Relaxed surfaces of SrScSb (I4/mmm)

Miller indices refer to the conventional cell with roughly a = 4.6 Å, c = 17.1 Å. A slab's termination, or an adsorbate's site, needn't be the most stable one. Unless it was free, the lattice is the bulk crystal's, which may come from another functional.

A (001) slab (4 Sb, 4 Sc and 4 Sr atoms, net moment 3.4 μB), relaxed in r2SCAN+rVV10:
12
Lattice="4.6341 0 0 0 4.6341 0 0 0 29.5645" pbc="T T F"
Sr 0 0 7.672
Sb 2.317 2.317 8.523
Sc 2.317 0 10.561
Sc 0 2.317 10.561
Sb 2.317 2.317 12.627
Sr 0 0 13.465
Sr 2.317 2.317 16.099
Sb 0 0 16.938
Sc 2.317 0 19.004
Sc 0 2.317 19.004
Sb 0 0 21.041
Sr 2.317 2.317 21.892

A (112) slab (8 Sb, 8 Sc and 8 Sr atoms, net moment 9.2 μB), relaxed in r2SCAN+rVV10:
24
Lattice="6.5536 0 0 0 9.009 0 0 0 26.1179" pbc="T T F"
Sb 0 0.646 7.802
Sr 3.277 1.432 7.884
Sc 1.615 7.255 8.617
Sc 4.939 7.255 8.617
Sr 0 3.909 8.862
Sb 3.277 4.746 9.172
Sb 3.277 8.548 10.816
Sr 0 0.325 11.108
Sc 1.648 6.031 11.548
Sc 4.906 6.031 11.548
Sr 3.277 2.765 11.944
Sb 0 3.545 12.273
Sb 0 7.322 13.845
Sr 3.277 8.102 14.174
Sc 1.648 4.836 14.57
Sc 4.906 4.836 14.57
Sr 0 1.533 15.01
Sb 3.277 2.319 15.302
Sb 3.277 6.121 16.946
Sr 0 6.958 17.256
Sc 1.615 3.612 17.501
Sc 4.939 3.612 17.501
Sr 3.277 0.426 18.234
Sb 0 1.212 18.316

A (100) slab (10 Sb, 10 Sc and 10 Sr atoms, net moment 9.3 μB), relaxed in r2SCAN+rVV10:
30
Lattice="4.6341 0 0 0 16.7838 0 0 0 24.6682" pbc="T T F"
Sr 2.317 5.473 7.497
Sr 2.317 11.311 7.497
Sc 0 0 7.637
Sb 2.317 1.991 7.764
Sc 0 8.392 7.781
Sb 2.317 14.793 7.764
Sr 0 2.879 9.943
Sr 0 13.905 9.943
Sc 2.317 0 10.03
Sb 0 6.327 9.994
Sc 2.317 8.392 10.032
Sb 0 10.456 9.994
Sc 0 0 12.334
Sb 2.317 2.04 12.334
Sr 2.317 5.484 12.334
Sc 0 8.392 12.334
Sr 2.317 11.3 12.334
Sb 2.317 14.744 12.334
Sc 2.317 0 14.638
Sc 2.317 8.392 14.636
Sr 0 2.879 14.726
Sb 0 6.327 14.674
Sb 0 10.456 14.674
Sr 0 13.905 14.726
Sb 2.317 1.991 16.904
Sc 0 8.392 16.887
Sb 2.317 14.793 16.904
Sc 0 0 17.031
Sr 2.317 5.473 17.172
Sr 2.317 11.311 17.172

A (101) slab (12 Sb, 12 Sc and 12 Sr atoms, net moment 9.3 μB), relaxed in r2SCAN+rVV10 with the first 14 atoms held:
36
Lattice="4.6341 0 0 0 17.4118 0 0 0 28.8009" pbc="T T F"
Sr 2.317 3.457 12.167
Sr 0 12.163 12.167
Sc 0 6.239 12.935
Sc 2.317 14.945 12.935
Sr 0 0.315 13.703
Sr 2.317 9.021 13.703
Sb 0 3.646 14.623
Sb 2.317 12.352 14.623
Sc 2.317 5.623 15.169
Sc 0 14.328 15.169
Sb 0 7.599 15.714
Sb 2.317 16.305 15.714
Sr 2.317 2.224 16.634
Sr 0 10.93 16.634
Sr 0 13.554 7.585
Sc 0 7.323 8.641
Sc 2.317 16.168 8.605
Sr 2.317 10.176 8.971
Sr 0 1.589 9.058
Sb 0 4.852 10.208
Sb 2.317 13.598 10.196
Sc 2.317 6.803 10.72
Sc 0 15.569 10.758
Sb 0 8.834 11.247
Sb 2.317 0.17 11.255
Sc 0 5.019 17.368
Sc 2.317 13.724 17.366
Sr 0 16.441 18.202
Sr 2.317 7.908 18.494
Sb 2.317 11.243 18.984
Sb 0 2.332 19.146
Sc 2.317 4.418 19.589
Sc 0 13.063 19.656
Sb 0 6.149 20.055
Sb 2.317 14.995 20.079
Sr 2.317 0.727 21.084

A (116) slab (10 Sb, 10 Sc and 10 Sr atoms, net moment 11 μB), relaxed in r2SCAN+rVV10:
30
Lattice="6.5536 0 0 0 12.9252 0 0 0 26.173" pbc="T T F"
Sr 0 9.007 7.807
Sb 3.277 9.624 8.393
Sc 1.626 12.03 9.036
Sc 4.928 12.03 9.036
Sb 0 1.561 9.341
Sr 3.277 2.26 9.725
Sr 3.277 6.577 9.754
Sb 0 7.148 10.512
Sc 1.648 9.641 11.087
Sc 4.906 9.641 11.087
Sb 3.277 12.186 11.581
Sr 0 4.03 11.678
Sr 0 12.735 12.197
Sb 3.277 4.591 12.454
Sc 1.638 7.159 13.087
Sc 4.915 7.159 13.087
Sb 0 9.727 13.719
Sr 3.277 1.583 13.976
Sr 3.277 10.287 14.495
Sb 0 2.131 14.592
Sc 1.629 4.676 15.086
Sc 4.925 4.676 15.086
Sb 3.277 7.169 15.661
Sr 0 7.741 16.419
Sr 0 12.058 16.448
Sb 3.277 12.757 16.832
Sc 1.651 2.288 17.137
Sc 4.903 2.288 17.137
Sb 0 4.693 17.78
Sr 3.277 5.311 18.366
